Relaxed structures: Fm-3m Pt(111) on Fm-3m Rb2Te(111)

19 cells of Pt(111) on 4 of Rb2Te(111), with [5-3-2] along [10-1]; the film is strained by −1.0% and −1.0% in the plane and +1.6% along its normal. The learned potential PET-MAD placed the film on the substrate, for up to three pairs of terminations. DFT then relaxed up to 6 Å on each side of the interface, with the rest of the substrate held and the rest of the film rigid, and the same atoms of each slab alone.

The interface (Pt114Rb32Te16), relaxed in r2SCAN+rVV10:
162
Lattice="12.0045 0 0 -6.0023 10.3962 0 0 0 43.2" pbc="T T F"
Rb -0.002 3.47 6.76
Rb 6 3.47 6.76
Rb -3.003 8.668 6.76
Rb 2.999 8.668 6.76
Te -0.002 0.005 7.941
Te 6 0.005 7.941
Te -3.003 5.203 7.941
Te 2.999 5.203 7.941
Rb 3.005 1.74 9.208
Rb 9.007 1.74 9.208
Rb 0.004 6.938 9.208
Rb 6.006 6.938 9.208
Rb 0 0 11.644
Rb 6.002 0 11.644
Rb -3.001 5.198 11.644
Rb 3.001 5.198 11.644
Te 3.001 1.733 12.869
Te 9.003 1.733 12.869
Te 0 6.931 12.869
Te 6.002 6.931 12.869
Rb 0 3.465 14.094
Rb 6.002 3.465 14.094
Rb -3.001 8.664 14.094
Rb 3.001 8.664 14.094
Rb 3.001 1.733 16.544
Rb 9.003 1.733 16.544
Rb 0 6.931 16.544
Rb 6.002 6.931 16.544
Te 0 3.465 17.77
Te 6.002 3.465 17.77
Te -3.001 8.664 17.77
Te 3.001 8.664 17.77
Rb 0 0 18.995
Rb 6.002 0 18.995
Rb -3.001 5.198 18.995
Rb 3.001 5.198 18.995
Rb 6.012 3.449 21.919
Rb 0.018 3.465 21.869
Rb -2.978 8.626 21.872
Rb 2.989 8.643 21.874
Rb 3.027 1.721 21.996
Rb 9 1.722 21.998
Rb 0.01 6.914 22.019
Rb 6.011 6.892 22
Te 6.014 10.374 22.234
Te -2.977 5.173 22.492
Te 3.005 5.188 22.492
Te 0.003 10.371 22.491
Pt 4.729 0.536 24.834
Pt 9.177 3.785 24.837
Pt 1.895 4.319 24.821
Pt 4.138 6.013 24.832
Pt -3.173 6.577 24.818
Pt 1.316 9.831 24.82
Pt -5.989 10.375 24.84
Pt 9.504 1.067 25.007
Pt 2.213 1.613 25.004
Pt 6.957 2.175 24.966
Pt -0.309 2.708 24.991
Pt 4.443 3.263 24.97
Pt 6.642 4.894 24.968
Pt -0.603 5.45 24.963
Pt 1.585 7.104 24.963
Pt 6.329 7.654 25.007
Pt -0.942 8.171 24.962
Pt 3.813 8.725 24.993
Pt -3.461 9.288 24.992
Pt 6.33 0.693 27.247
Pt 8.223 5.077 27.248
Pt 1.577 0.142 27.274
Pt 11.076 1.235 27.276
Pt 3.825 1.76 27.251
Pt 8.549 2.368 27.253
Pt 1.291 2.913 27.256
Pt 6.012 3.431 27.292
Pt -1.266 3.979 27.265
Pt 3.478 4.522 27.25
Pt 0.954 5.614 27.256
Pt 5.661 6.161 27.253
Pt -1.571 6.72 27.256
Pt 3.171 7.251 27.27
Pt -4.079 7.774 27.251
Pt 0.646 8.352 27.257
Pt 5.377 8.912 27.279
Pt -1.881 9.456 27.268
Pt 2.812 9.997 27.25
Pt 7.9 0.89 29.544
Pt 0.632 1.433 29.542
Pt 2.847 3.071 29.545
Pt -2.211 5.268 29.53
Pt 2.526 5.808 29.532
Pt 7.264 6.357 29.544
Pt -5.051 9.093 29.541
Pt -0.312 9.643 29.53
Pt 4.423 10.187 29.54
Pt 3.161 0.337 29.555
Pt 5.369 1.976 29.552
Pt 10.11 2.531 29.556
Pt 7.589 3.624 29.553
Pt 0.321 4.17 29.55
Pt 5.052 4.721 29.553
Pt 0.001 6.907 29.562
Pt 4.737 7.451 29.557
Pt -2.53 7.996 29.551
Pt 2.209 8.553 29.552
Pt 4.733 0.531 31.821
Pt 9.472 1.078 31.821
Pt 2.206 1.625 31.821
Pt 6.945 2.172 31.821
Pt -0.321 2.719 31.821
Pt 4.418 3.267 31.821
Pt 9.156 3.814 31.821
Pt 1.89 4.361 31.821
Pt 6.629 4.908 31.821
Pt -0.637 5.455 31.821
Pt 4.102 6.002 31.821
Pt -3.164 6.55 31.821
Pt 1.574 7.097 31.821
Pt 6.313 7.644 31.821
Pt -0.953 8.191 31.821
Pt 3.786 8.738 31.821
Pt -3.48 9.285 31.821
Pt 1.258 9.832 31.821
Pt 5.997 10.38 31.821
Pt 1.575 0.164 34.106
Pt 6.313 0.711 34.106
Pt 11.052 1.258 34.106
Pt 3.786 1.805 34.106
Pt 8.525 2.353 34.106
Pt 1.259 2.9 34.106
Pt 5.997 3.447 34.106
Pt -1.268 3.994 34.106
Pt 3.47 4.541 34.106
Pt 8.209 5.088 34.106
Pt 0.943 5.636 34.106
Pt 5.681 6.183 34.106
Pt -1.584 6.73 34.106
Pt 3.154 7.277 34.106
Pt -4.112 7.824 34.106
Pt 0.627 8.371 34.106
Pt 5.366 8.919 34.106
Pt -1.9 9.466 34.106
Pt 2.838 10.013 34.106
Pt 3.153 0.348 36.431
Pt 7.891 0.895 36.431
Pt 0.626 1.443 36.431
Pt 5.364 1.99 36.431
Pt 10.103 2.537 36.431
Pt 2.837 3.084 36.431
Pt 7.575 3.631 36.431
Pt 0.31 4.178 36.431
Pt 5.048 4.726 36.431
Pt -2.218 5.273 36.431
Pt 2.521 5.82 36.431
Pt 7.26 6.367 36.431
Pt -0.006 6.914 36.431
Pt 4.732 7.461 36.431
Pt -2.533 8.009 36.431
Pt 2.205 8.556 36.431
Pt -5.061 9.103 36.431
Pt -0.322 9.65 36.431
Pt 4.416 10.197 36.431

The strained slab of Fm-3m Pt(111) alone (Pt114), relaxed in r2SCAN+rVV10:
114
Lattice="12.0045 0 0 -6.0023 10.3962 0 0 0 25.6" pbc="T T F"
Pt 4.746 0.527 7.05
Pt 2.219 1.622 7.05
Pt -0.308 2.716 7.05
Pt 4.431 3.263 7.05
Pt 1.904 4.357 7.049
Pt 6.642 4.904 7.05
Pt -0.624 5.452 7.049
Pt 4.115 5.999 7.049
Pt -3.151 6.546 7.05
Pt 1.587 7.093 7.049
Pt 6.326 7.64 7.05
Pt -0.94 8.187 7.049
Pt 3.799 8.734 7.05
Pt -3.467 9.282 7.05
Pt 1.271 9.829 7.05
Pt 6.01 10.376 7.049
Pt 9.485 1.074 7.05
Pt 6.957 2.168 7.05
Pt 9.169 3.81 7.05
Pt 1.586 0.153 9.374
Pt 6.325 0.7 9.375
Pt 11.063 1.248 9.374
Pt 3.798 1.794 9.375
Pt 8.536 2.342 9.374
Pt 1.271 2.889 9.374
Pt 6.009 3.436 9.374
Pt -1.257 3.984 9.374
Pt 3.482 4.53 9.375
Pt 8.22 5.078 9.375
Pt 0.954 5.625 9.374
Pt 5.692 6.172 9.375
Pt -1.573 6.72 9.374
Pt 3.165 7.266 9.374
Pt -4.101 7.813 9.374
Pt 0.638 8.36 9.374
Pt 5.376 8.908 9.374
Pt -1.889 9.455 9.374
Pt 2.849 10.002 9.374
Pt 3.165 0.327 11.659
Pt 7.903 0.875 11.659
Pt 0.637 1.422 11.659
Pt 5.376 1.968 11.659
Pt 10.114 2.517 11.659
Pt 2.849 3.063 11.659
Pt 7.587 3.611 11.659
Pt 0.322 4.157 11.659
Pt 5.06 4.705 11.659
Pt -2.206 5.252 11.658
Pt 2.533 5.799 11.658
Pt 7.271 6.346 11.659
Pt 0.006 6.893 11.658
Pt 4.744 7.441 11.659
Pt -2.522 7.987 11.659
Pt 2.217 8.535 11.658
Pt -5.05 9.082 11.659
Pt -0.31 9.629 11.658
Pt 4.428 10.177 11.658
Pt 4.747 0.504 13.941
Pt 9.486 1.051 13.941
Pt 2.22 1.599 13.941
Pt 6.959 2.146 13.941
Pt -0.307 2.693 13.941
Pt 4.431 3.24 13.941
Pt 9.17 3.787 13.941
Pt 1.904 4.334 13.941
Pt 6.643 4.882 13.941
Pt -0.623 5.429 13.941
Pt 4.116 5.976 13.941
Pt -3.15 6.523 13.941
Pt 1.588 7.07 13.941
Pt 6.327 7.617 13.941
Pt -0.939 8.165 13.941
Pt 3.8 8.712 13.941
Pt -3.466 9.259 13.941
Pt 1.272 9.806 13.941
Pt 6.011 10.353 13.941
Pt 1.589 0.138 16.226
Pt 6.327 0.685 16.226
Pt 11.066 1.232 16.226
Pt 3.8 1.779 16.226
Pt 8.539 2.326 16.226
Pt 1.273 2.873 16.226
Pt 6.011 3.421 16.226
Pt -1.254 3.968 16.226
Pt 3.484 4.515 16.226
Pt 8.223 5.062 16.226
Pt 0.957 5.609 16.226
Pt 5.695 6.156 16.226
Pt -1.57 6.704 16.226
Pt 3.168 7.251 16.226
Pt -4.098 7.798 16.226
Pt 0.641 8.345 16.226
Pt 5.38 8.892 16.226
Pt -1.886 9.439 16.226
Pt 2.852 9.986 16.226
Pt 3.167 0.322 18.551
Pt 7.905 0.869 18.551
Pt 0.639 1.416 18.551
Pt 5.378 1.963 18.551
Pt 10.117 2.51 18.551
Pt 2.851 3.058 18.551
Pt 7.589 3.605 18.551
Pt 0.324 4.152 18.551
Pt 5.062 4.699 18.551
Pt -2.204 5.246 18.551
Pt 2.535 5.793 18.551
Pt 7.274 6.341 18.551
Pt 0.008 6.888 18.551
Pt 4.746 7.435 18.551
Pt -2.519 7.982 18.551
Pt 2.219 8.529 18.551
Pt -5.047 9.076 18.551
Pt -0.308 9.624 18.551
Pt 4.43 10.171 18.551
